Relaxed crystal structures

La2MgGeO6 (Fm-3m), relaxed in r2SCAN:
{"group": "Fm-3m", "cell": {"a": 7.734}, "sites": [["Mg", "4a", 0, 0, 0], ["La", "8c", 0.25, 0.25, 0.25], ["Ge", "4b", 0.5, 0.5, 0.5], ["O", "24e", 0.2581, 0, 0]]}

Ac2MgGeO6 (Fm-3m), relaxed in r2SCAN:
{"group": "Fm-3m", "cell": {"a": 7.878}, "sites": [["Mg", "4a", 0, 0, 0], ["Ac", "8c", 0.25, 0.25, 0.25], ["Ge", "4b", 0.5, 0.5, 0.5], ["O", "24e", 0.2593, 0, 0]]}

Ra2LuSbO6 (Fm-3m), relaxed in r2SCAN:
{"group": "Fm-3m", "cell": {"a": 8.456}, "sites": [["Lu", "4a", 0, 0, 0], ["Ra", "8c", 0.25, 0.25, 0.25], ["Sb", "4b", 0.5, 0.5, 0.5], ["O", "24e", 0.2622, 0, 0]]}
